Relaxed point defects in NaBiO3 (R-3)

Each is one defect in a periodic cell, named by the atoms that it adds and removes. Nearby atoms may have rearranged, and its site needn't be the most stable one. Unless it was free, the lattice is the bulk crystal's, which may come from another functional.

Na in place of one Bi atom (Bi25Na27O78, charge -4), relaxed in r2SCAN:
130
Lattice="-2.7934 11.2893 5.2997 11.1735 -3.2255 5.2997 8.3801 8.0638 -5.2997" pbc="T T T"
Na 8.383 8.075 -2.893
Bi 8.382 4.992 -2.504
Bi 5.713 9.615 -2.503
Bi 11.052 9.618 -2.498
O 4.6 4.588 -1.467
O 13.297 6.538 -1.464
O 7.254 13.098 -1.466
O 10.227 4.55 -1.428
O 4.405 8.243 -1.425
O 10.516 11.436 -1.421
O 7.656 6.401 -1.286
O 10.196 8.28 -1.285
O 7.3 9.541 -1.286
Na 5.603 6.478 -0.458
Na 11.164 6.465 -0.461
Na 8.384 11.289 -0.459
Na 2.811 1.66 -0.371
Na 16.722 6.456 -0.375
Na 5.612 16.104 -0.379
Na 8.384 8.075 0.142
Na 5.632 3.238 0.386
Na 11.191 3.255 0.405
Na 2.797 8.048 0.406
Na 13.945 8.108 0.392
Na 5.57 12.88 0.385
Na 11.153 12.919 0.413
O 1.28 1.593 1.343
O 17.551 5.169 1.338
O 6.308 17.47 1.335
O 3.818 0.245 1.385
O 6.761 1.438 1.393
O 12.306 1.453 1.415
O 9.083 3.163 1.443
O 14.64 3.16 1.423
O 0.999 5.112 1.423
O 17.444 8.039 1.38
O 3.777 9.917 1.445
O 14.937 9.984 1.394
O 12.282 11.134 1.444
O 3.445 12.792 1.391
O 3.883 15.937 1.379
O 9.51 15.949 1.422
O 3.651 3.182 1.535
O 6.535 5.076 1.497
O 12.139 5.087 1.479
O 3.918 6.312 1.479
O 9.507 6.317 1.476
O 14.986 6.42 1.531
O 6.3 7.977 1.478
O 11.9 7.973 1.498
O 9.338 9.927 1.477
O 6.707 11.173 1.496
O 9.089 12.821 1.48
O 6.514 14.622 1.526
Bi 5.559 0.033 2.457
Bi 11.188 0.015 2.463
Bi 2.816 4.802 2.494
Bi 8.371 4.859 2.476
Bi 13.999 4.888 2.492
Bi 16.756 9.649 2.455
Bi 0.001 9.674 2.467
Bi 5.604 9.69 2.475
Bi 11.168 9.67 2.477
Bi 2.831 14.536 2.456
Bi 8.331 14.531 2.492
Bi 13.958 14.53 2.466
Bi 8.377 1.616 2.774
Bi 13.982 1.637 2.781
Bi 0.009 6.444 2.779
Bi 11.172 6.445 2.827
Bi 5.576 6.47 2.828
Bi 2.794 11.305 2.774
Bi 8.395 11.306 2.827
Bi 13.975 11.294 2.774
Bi 11.157 16.139 2.782
O 10.458 -1.507 3.797
O 7.266 0.165 3.801
O 12.84 0.186 3.814
O 4.635 1.391 3.779
O 10.2 1.383 3.804
O 7.687 3.316 3.822
O 13.247 3.314 3.809
O 1.829 6.242 3.809
O -0.676 8.157 3.816
O 16.045 8.168 3.776
O 1.68 9.846 3.808
O 12.848 9.847 3.823
O -0.954 11.069 3.798
O 4.611 11.054 3.822
O 15.788 11.06 3.8
O 2.09 12.993 3.801
O 13.268 12.99 3.807
O 4.472 14.657 3.774
O 10.071 14.664 3.809
O 15.642 14.661 3.798
O 12.986 15.877 3.814
O 10.018 5.004 3.857
O 4.459 5.082 3.908
O 7.406 6.212 3.858
O 12.934 6.172 3.905
O 4.905 8.191 3.858
O 10.479 8.157 3.858
O 7.257 9.851 3.858
O 10.221 11.027 3.856
O 7.749 12.969 3.905
Na 5.544 3.232 4.804
Na 13.995 8.031 4.806
Na 5.608 12.949 4.809
Na 11.171 3.221 4.853
Na 2.784 8.082 4.86
Na 8.38 8.074 4.863
Na 11.19 12.909 4.859
Na 8.364 4.832 5.721
Na 5.582 9.703 5.721
Na 11.198 9.677 5.72
Na 11.177 -0.058 5.762
Na -0.059 9.718 5.77
Na 14.03 14.561 5.765
O 9.501 3.085 6.742
O 6.257 4.776 6.712
O 11.858 4.762 6.714
O 3.775 6.718 6.716
O 9.348 6.709 6.734
O 6.718 7.916 6.731
O 12.298 7.882 6.713
O 3.501 9.598 6.744
O 9.079 9.591 6.73
O 12.142 11.535 6.744
O 6.588 11.557 6.713
Bi 8.381 8.074 8.104

One Na vacancy (Bi26Na25O78, charge -1), relaxed in r2SCAN:
129
Lattice="-2.7934 11.2893 5.2997 11.1735 -3.2255 5.2997 8.3801 8.0638 -5.2997" pbc="T T T"
Bi 8.379 8.066 -2.738
O 10.188 4.582 -1.455
O 7.659 6.497 -1.487
O 4.459 8.239 -1.455
O 10.098 8.226 -1.489
O 7.381 9.476 -1.489
O 10.489 11.373 -1.455
O 4.628 4.603 -1.446
O 13.252 6.549 -1.445
O 7.254 13.044 -1.446
Na 2.79 1.61 -0.435
Na 5.674 6.514 -0.384
Na 11.073 6.499 -0.384
Na 16.763 6.452 -0.434
Na 8.392 11.184 -0.387
Na 5.583 16.132 -0.434
Na 5.593 3.232 0.442
Na 13.957 8.07 0.442
Na 5.585 12.894 0.441
Na 11.167 3.241 0.453
Na 2.804 8.061 0.453
Na 11.161 12.894 0.453
O 3.794 0.268 1.425
O 3.478 3.152 1.442
O 15.084 6.278 1.442
O 17.422 7.993 1.424
O 6.572 14.765 1.443
O 3.919 15.934 1.425
O 1.116 1.434 1.453
O 6.72 1.442 1.454
O 12.304 1.454 1.468
O 9.06 3.14 1.465
O 14.66 3.136 1.465
O 0.968 5.089 1.466
O 6.545 5.075 1.494
O 12.162 5.088 1.469
O 17.752 5.09 1.454
O 9.548 6.236 1.464
O 3.909 6.277 1.47
O 0.689 7.971 1.469
O 6.207 7.969 1.465
O 11.889 7.973 1.495
O 3.769 9.938 1.467
O 14.943 9.941 1.453
O 9.38 9.99 1.465
O 6.702 11.15 1.496
O 12.304 11.12 1.465
O 3.472 12.813 1.454
O 9.064 12.828 1.468
O 12.139 14.769 1.472
O 9.506 15.968 1.467
O 6.268 17.671 1.454
Bi 5.584 0.005 2.495
Bi 11.176 0.006 2.497
Bi 2.787 4.841 2.503
Bi 13.967 4.835 2.503
Bi 8.38 4.857 2.501
Bi -0.001 9.671 2.499
Bi 5.596 9.67 2.502
Bi 11.16 9.671 2.501
Bi 16.756 9.675 2.494
Bi 2.795 14.516 2.496
Bi 8.38 14.516 2.502
Bi 13.958 14.518 2.499
Bi 2.793 1.616 2.782
Bi 8.378 1.62 2.818
Bi 13.976 1.618 2.828
Bi -0.004 6.44 2.828
Bi 11.166 6.441 2.834
Bi 5.579 6.465 2.834
Bi 16.756 6.453 2.783
Bi 2.794 11.289 2.819
Bi 8.391 11.288 2.832
Bi 13.961 11.288 2.817
Bi 5.586 16.127 2.783
Bi 11.162 16.136 2.83
O 10.485 -1.523 3.85
O 4.611 1.375 3.833
O 16.056 8.147 3.834
O 4.467 14.675 3.835
O 7.249 0.169 3.852
O 12.84 0.169 3.858
O 10.194 1.357 3.856
O 7.689 3.314 3.857
O 13.277 3.308 3.864
O 4.446 5.018 3.869
O 10.038 4.999 3.886
O 1.809 6.201 3.864
O 7.394 6.196 3.873
O 12.985 6.184 3.868
O -0.691 8.147 3.859
O 10.492 8.147 3.873
O 4.891 8.16 3.887
O 1.66 9.847 3.858
O 12.839 9.845 3.859
O 7.25 9.852 3.872
O -0.98 11.035 3.85
O 4.606 11.038 3.858
O 10.204 11.035 3.884
O 15.782 11.037 3.851
O 2.104 12.991 3.853
O 7.705 12.992 3.868
O 13.28 12.991 3.858
O 10.047 14.685 3.864
O 15.629 14.685 3.851
O 12.985 15.878 3.859
Na 5.576 3.236 4.87
Na 11.172 3.219 4.881
Na 2.785 8.068 4.885
Na 8.379 8.065 4.865
Na 13.963 8.054 4.872
Na 5.597 12.907 4.87
Na 11.179 12.906 4.881
Na 8.376 4.834 5.741
Na 5.581 9.683 5.742
Na 11.177 9.678 5.742
Na 11.168 -0.013 5.75
Na -0.011 9.687 5.751
Na 13.979 14.518 5.75
O 9.505 3.064 6.769
O 6.27 4.758 6.763
O 9.354 6.702 6.762
O 6.709 7.9 6.761
O 12.296 7.894 6.763
O 3.484 9.589 6.771
O 9.069 9.593 6.76
O 6.566 11.545 6.762
O 12.146 11.541 6.77
Bi 8.377 8.065 8.114
